Relaxed structures: P63mc ZnO(0001)A on P-3m1 ZrS2(0001)

4 cells of ZnO(0001)A on 3 of ZrS2(0001), with [2-1-10] along [1-100]; the film is strained by −1.5% and −1.5% in the plane and +1.4% along its normal. The learned potential PET-MAD placed the film on the substrate, for up to three pairs of terminations. DFT then relaxed up to 6 Å on each side of the interface, with the rest of the substrate held and the rest of the film rigid, and the same atoms of each slab alone.

The interface (36 O, 24 S, 36 Zn and 12 Zr atoms), relaxed in r2SCAN+rVV10:
108
Lattice="0 6.3703 0 -5.5168 -3.1851 0 0 0 57.6" pbc="T T F"
S -1.84 1.054 6.566
S -3.679 4.239 6.566
S -0.001 4.239 6.566
Zr -3.682 -0.012 8.005
Zr -1.843 3.173 8.005
Zr -0.004 6.358 8.005
S -3.678 2.12 9.438
S 0 2.119 9.438
S -1.839 5.305 9.438
S -3.678 -2.123 12.36
S -1.839 1.062 12.36
S 0 4.247 12.36
Zr -3.678 0 13.801
Zr 0 0 13.801
Zr -1.839 3.185 13.801
S -1.839 -1.062 15.242
S -3.678 2.123 15.242
S 0 2.123 15.242
S -3.678 -2.123 18.216
S -1.839 1.062 18.216
S 0 4.247 18.216
Zr -3.678 0 19.657
Zr 0 0 19.657
Zr -1.839 3.185 19.657
S -1.839 -1.062 21.098
S -3.678 2.123 21.098
S 0 2.123 21.098
S -3.668 -2.11 23.786
S -1.841 1.089 24.302
S -0.009 4.265 24.296
Zr -5.338 -3.06 25.596
Zr -3.682 -0.189 25.593
Zr -2.025 3.314 25.62
O -3.689 -2.099 26.433
S -1.532 -0.857 27.143
S -3.693 1.783 27.145
S -0.305 2.332 27.188
Zn -1.099 -0.51 29.344
Zn -3.829 1.171 29.329
Zn -1.025 2.7 29.323
Zn -3.848 -2.056 29.362
O -2.972 -0.45 30.01
O -0.15 1.046 30.036
O -2.849 2.776 30.012
O -0.134 4.3 30.046
Zn -2.922 -0.464 31.985
Zn -0.147 1.096 32.001
Zn -2.883 2.728 31.984
Zn -0.139 4.302 32
O -3.822 -2.064 32.658
O -1.085 -0.486 32.659
O -3.812 1.142 32.656
O -1.049 2.7 32.66
Zn -3.821 -2.066 34.623
Zn -1.062 -0.473 34.623
Zn -3.821 1.119 34.623
Zn -1.062 2.712 34.623
O -2.901 -0.473 35.294
O -0.143 1.119 35.294
O -2.901 2.712 35.294
O -0.143 4.304 35.294
Zn -2.902 -0.473 37.261
Zn -0.143 1.119 37.261
Zn -2.902 2.712 37.261
Zn -0.143 4.304 37.261
O -3.82 -2.066 37.933
O -1.062 -0.474 37.933
O -3.82 1.119 37.933
O -1.062 2.711 37.933
Zn -3.821 -2.066 39.899
Zn -1.062 -0.473 39.899
Zn -3.821 1.119 39.899
Zn -1.062 2.712 39.899
O -2.901 -0.473 40.571
O -0.143 1.119 40.571
O -2.901 2.712 40.571
O -0.143 4.304 40.571
Zn -2.902 -0.473 42.537
Zn -0.143 1.119 42.537
Zn -2.902 2.712 42.537
Zn -0.143 4.304 42.537
O -3.82 -2.066 43.209
O -1.062 -0.474 43.209
O -3.82 1.119 43.209
O -1.062 2.711 43.209
Zn -3.821 -2.066 45.175
Zn -1.062 -0.473 45.175
Zn -3.821 1.119 45.175
Zn -1.062 2.712 45.175
O -2.901 -0.473 45.847
O -0.143 1.119 45.847
O -2.901 2.712 45.847
O -0.143 4.304 45.847
Zn -2.911 -0.459 47.81
Zn -0.146 1.116 47.804
Zn -2.911 2.696 47.81
Zn -0.126 4.304 47.812
O -3.821 1.12 48.448
O -3.835 -2.066 48.489
O -1.058 -0.464 48.495
O -1.056 2.7 48.489
Zn -1.189 2.93 50.428
Zn -3.57 4.304 50.429
Zn -1.192 5.678 50.436
Zn -3.82 1.121 50.491
O -2.921 -0.446 51.043
O -2.916 2.686 51.044
O -0.112 4.305 51.039

The strained slab of P63mc ZnO(0001)A alone (36 O and 36 Zn atoms), relaxed in r2SCAN+rVV10:
72
Lattice="0 6.3703 0 -5.5168 -3.1851 0 0 0 36" pbc="T T F"
O -1.979 4.302 6.537
Zn -3.645 -2.069 7.593
Zn -1.146 -0.625 7.593
Zn -1.146 2.858 7.592
O -0.14 1.116 8.039
Zn -3.818 1.116 8.264
O -2.901 -0.471 8.544
O -2.901 2.704 8.543
O -0.134 4.301 8.544
Zn -0.14 1.115 10.129
Zn -2.882 -0.506 10.486
Zn -2.881 2.736 10.486
Zn -0.173 4.3 10.486
O -3.889 -2.07 11.054
O -1.024 -0.416 11.054
O -3.818 1.115 11.089
O -1.024 2.646 11.054
Zn -3.817 -2.072 13.025
Zn -1.059 -0.479 13.025
Zn -3.817 1.113 13.025
Zn -1.059 2.706 13.025
O -2.898 -0.48 13.697
O -0.14 1.113 13.697
O -2.898 2.706 13.697
O -0.14 4.298 13.697
Zn -2.898 -0.48 15.664
Zn -0.14 1.113 15.664
Zn -2.898 2.706 15.664
Zn -0.14 4.298 15.664
O -3.817 -2.072 16.336
O -1.059 -0.48 16.336
O -3.817 1.113 16.336
O -1.059 2.705 16.336
Zn -3.817 -2.072 18.302
Zn -1.059 -0.479 18.302
Zn -3.817 1.113 18.302
Zn -1.059 2.706 18.302
O -2.898 -0.48 18.973
O -0.14 1.113 18.973
O -2.898 2.706 18.973
O -0.14 4.298 18.973
Zn -2.898 -0.48 20.94
Zn -0.14 1.113 20.94
Zn -2.898 2.706 20.94
Zn -0.14 4.298 20.94
O -3.817 -2.072 21.612
O -1.059 -0.48 21.612
O -3.817 1.113 21.612
O -1.059 2.705 21.612
Zn -3.817 -2.072 23.578
Zn -1.059 -0.479 23.578
Zn -3.817 1.113 23.578
Zn -1.059 2.706 23.578
O -2.898 -0.48 24.25
O -0.14 1.113 24.25
O -2.898 2.706 24.25
O -0.14 4.298 24.25
Zn -2.908 -0.465 26.213
Zn -0.143 1.109 26.207
Zn -2.908 2.69 26.213
Zn -0.123 4.298 26.214
O -3.832 -2.072 26.892
O -1.054 -0.47 26.897
O -3.817 1.113 26.851
O -1.053 2.694 26.892
Zn -1.186 2.924 28.831
Zn -3.567 4.298 28.831
Zn -1.189 5.672 28.839
Zn -3.817 1.115 28.893
O -2.918 -0.452 29.445
O -2.913 2.68 29.447
O -0.109 4.299 29.442

The interface (36 O, 24 S, 36 Zn and 12 Zr atoms), relaxed in r2SCAN+rVV10:
108
Lattice="0 6.3703 0 -5.5168 -3.1851 0 0 0 60.48" pbc="T T F"
S -1.84 1.054 7.613
S -3.679 4.239 7.613
S -0.001 4.239 7.613
Zr -3.682 -0.012 9.052
Zr -1.843 3.173 9.052
Zr -0.004 6.358 9.052
S -3.678 2.12 10.485
S 0 2.119 10.485
S -1.839 5.305 10.485
S -3.678 -2.123 13.407
S -1.839 1.062 13.407
S 0 4.247 13.407
Zr -3.678 0 14.848
Zr 0 0 14.848
Zr -1.839 3.185 14.848
S -1.839 -1.062 16.288
S -3.678 2.123 16.288
S 0 2.123 16.288
S -3.678 -2.123 19.264
S -1.839 1.062 19.264
S 0 4.247 19.264
Zr -3.678 0 20.704
Zr 0 0 20.704
Zr -1.839 3.185 20.704
S -1.839 -1.062 22.145
S -3.678 2.123 22.145
S 0 2.123 22.145
S -1.836 1.095 25.085
S -3.662 4.23 25.084
S -0.034 4.243 25.085
Zr -3.682 0.003 26.466
Zr -0.004 0.003 26.498
Zr -1.844 3.188 26.577
S -5.488 -1.065 27.979
S -1.853 -1.028 27.979
S -3.703 2.102 27.98
Zn -4.858 -1.466 30.471
Zn -1.827 -0.284 30.471
Zn -4.37 1.753 30.471
O -3.685 0.001 30.864
O -1.131 1.435 30.885
O -3.715 3.443 30.885
O -0.688 4.676 30.885
Zn -1.011 1.582 32.809
Zn -3.652 3.265 32.809
Zn -0.875 4.71 32.809
Zn -3.685 0.001 32.902
O -4.668 -1.564 33.511
O -1.839 -0.07 33.511
O -4.548 1.634 33.511
O -1.846 3.185 33.537
Zn -4.605 -1.593 35.477
Zn -1.846 0 35.477
Zn -4.605 1.592 35.477
Zn -1.846 3.185 35.477
O -3.686 -0.001 36.149
O -0.927 1.592 36.149
O -3.686 3.184 36.149
O -0.927 4.777 36.149
Zn -3.686 -0.001 38.116
Zn -0.927 1.592 38.116
Zn -3.686 3.185 38.116
Zn -0.927 4.777 38.116
O -4.604 -1.593 38.788
O -1.846 -0.001 38.788
O -4.604 1.592 38.788
O -1.846 3.184 38.788
Zn -4.605 -1.593 40.754
Zn -1.846 0 40.754
Zn -4.605 1.592 40.754
Zn -1.846 3.185 40.754
O -3.686 -0.001 41.425
O -0.927 1.592 41.425
O -3.686 3.184 41.425
O -0.927 4.777 41.425
Zn -3.686 -0.001 43.392
Zn -0.927 1.592 43.392
Zn -3.686 3.185 43.392
Zn -0.927 4.777 43.392
O -4.604 -1.593 44.064
O -1.846 -0.001 44.064
O -4.604 1.592 44.064
O -1.846 3.184 44.064
Zn -4.605 -1.593 46.03
Zn -1.846 0 46.03
Zn -4.605 1.592 46.03
Zn -1.846 3.185 46.03
O -3.686 -0.001 46.702
O -0.927 1.592 46.702
O -3.686 3.184 46.702
O -0.927 4.777 46.702
Zn -3.687 -0.002 48.632
Zn -0.952 1.631 48.68
Zn -3.638 3.182 48.68
Zn -0.952 4.735 48.68
O -4.606 -1.597 49.265
O -1.845 -0.001 49.267
O -4.607 1.594 49.268
O -1.846 3.184 49.514
Zn -4.543 -1.487 51.203
Zn -1.97 0.002 51.206
Zn -4.547 1.486 51.206
Zn -1.847 3.185 51.601
O -3.687 -0.001 51.939
O -0.875 1.504 52.015
O -3.79 3.187 52.017
O -0.877 4.87 52.016
Zn -0.007 0.002 52.873

The strained slab of P63mc ZnO(0001)A alone (36 O and 36 Zn atoms), relaxed in r2SCAN+rVV10:
72
Lattice="0 6.3703 0 -5.5168 -3.1851 0 0 0 35.84" pbc="T T F"
Zn -4.634 -1.633 6.776
Zn -1.802 -0.003 6.775
Zn -4.627 1.634 6.776
O -3.688 -0.001 7.059
O -0.948 1.619 7.056
O -3.655 3.187 7.056
O -0.942 4.749 7.055
Zn -0.954 1.63 9.002
Zn -3.64 3.183 9.002
Zn -0.953 4.732 9.001
Zn -3.688 -0.003 9.13
O -4.614 -1.606 9.706
O -1.836 -0.004 9.706
O -4.613 1.601 9.705
O -1.849 3.182 9.749
Zn -4.608 -1.598 11.68
Zn -1.849 -0.005 11.68
Zn -4.608 1.587 11.68
Zn -1.849 3.18 11.68
O -3.688 -0.006 12.352
O -0.93 1.587 12.352
O -3.688 3.18 12.352
O -0.93 4.772 12.352
Zn -3.689 -0.005 14.318
Zn -0.93 1.587 14.318
Zn -3.689 3.18 14.318
Zn -0.93 4.772 14.318
O -4.607 -1.598 14.99
O -1.849 -0.006 14.99
O -4.607 1.587 14.99
O -1.849 3.179 14.99
Zn -4.608 -1.598 16.956
Zn -1.849 -0.005 16.956
Zn -4.608 1.587 16.956
Zn -1.849 3.18 16.956
O -3.688 -0.006 17.628
O -0.93 1.587 17.628
O -3.688 3.18 17.628
O -0.93 4.772 17.628
Zn -3.689 -0.005 19.595
Zn -0.93 1.587 19.595
Zn -3.689 3.18 19.595
Zn -0.93 4.772 19.595
O -4.607 -1.598 20.267
O -1.849 -0.006 20.267
O -4.607 1.587 20.267
O -1.849 3.179 20.267
Zn -4.608 -1.598 22.233
Zn -1.849 -0.005 22.233
Zn -4.608 1.587 22.233
Zn -1.849 3.18 22.233
O -3.688 -0.006 22.904
O -0.93 1.587 22.904
O -3.688 3.18 22.904
O -0.93 4.772 22.904
Zn -3.69 -0.007 24.834
Zn -0.955 1.626 24.883
Zn -3.641 3.177 24.882
Zn -0.955 4.73 24.882
O -4.609 -1.602 25.468
O -1.848 -0.006 25.469
O -4.61 1.589 25.47
O -1.849 3.179 25.717
Zn -4.546 -1.492 27.405
Zn -1.973 -0.003 27.409
Zn -4.55 1.481 27.408
Zn -1.85 3.18 27.804
O -3.69 -0.006 28.142
O -0.878 1.499 28.218
O -3.793 3.182 28.22
O -0.88 4.865 28.219
Zn -0.01 -0.003 29.076
